Relaxed point defects in W2C (Pbcn)

Each is one defect in a periodic cell, named by the atoms that it adds and removes. Nearby atoms may have rearranged, and its site needn't be the most stable one. Unless it was free, the lattice is the bulk crystal's, which may come from another functional.

One interstitial C atom (C25W48), relaxed in r2SCAN with the lattice free:
73
Lattice="4.7625 -6.058 5.1956 4.7682 -6.0574 -5.2001 14.2959 -0.0001 -0.0076" pbc="T T T"
C 7.153 -6.799 -3.905
C 11.899 -6.788 -3.919
C 16.699 -6.807 -3.915
W 17.955 -5.328 -3.066
W 8.313 -8.351 -3.034
W 17.876 -8.351 -3.049
W 13.051 -8.348 -3.021
W 8.357 -5.303 -3.033
W 13.066 -5.288 -3.038
W 5.944 -6.817 -2.187
W 10.646 -6.823 -2.215
W 15.515 -6.8 -2.177
W 5.989 -3.77 -2.184
W 15.583 -3.801 -2.213
W 10.713 -3.744 -2.191
C 9.521 -8.361 -1.307
C 19.08 -8.376 -1.318
C 14.293 -8.325 -1.307
C 7.154 -5.324 -1.306
C 11.755 -5.323 -1.309
C 14.299 -5.286 -1.312
C 16.838 -5.331 -1.315
C 4.773 -2.287 -1.309
C 9.518 -2.273 -1.306
C 14.312 -2.335 -1.31
W 17.85 -9.853 -0.431
W 8.32 -9.846 -0.435
W 13.059 -9.805 -0.424
W 8.361 -6.809 -0.421
W 13.077 -6.792 -0.442
W 17.943 -6.843 -0.419
W 3.579 -3.754 -0.409
W 8.302 -3.762 -0.438
W 13.023 -3.795 -0.418
W 3.595 -0.751 -0.424
W 13.132 -0.782 -0.438
W 8.366 -0.729 -0.41
W 10.705 -11.373 0.407
W 15.436 -11.36 0.397
W 20.238 -11.379 0.399
W 15.534 -8.356 0.407
W 20.281 -8.352 0.414
W 10.735 -8.347 0.414
W 5.941 -5.317 0.412
W 15.536 -5.294 0.416
W 5.989 -2.29 0.407
W 10.725 -2.259 0.439
W 15.504 -2.274 0.412
W 10.639 -5.305 0.451
C 9.538 -9.825 1.285
C 14.284 -9.811 1.279
C 19.066 -9.844 1.295
C 7.148 -6.797 1.292
C 11.891 -6.793 1.295
C 16.698 -6.802 1.294
C 4.782 -3.769 1.298
C 14.303 -3.792 1.276
C 9.505 -3.75 1.303
W 8.325 -8.333 2.162
W 13.067 -8.328 2.153
W 17.875 -8.327 2.17
W 8.354 -5.302 2.172
W 13.122 -5.317 2.169
W 17.923 -5.323 2.185
W 5.949 -6.839 3.017
W 10.689 -6.795 3.017
W 15.456 -6.796 2.981
W 5.98 -3.788 3.021
W 15.52 -3.8 3.007
W 10.749 -3.748 3.005
C 7.151 -5.323 3.894
C 11.901 -5.315 3.889
C 16.686 -5.341 3.883
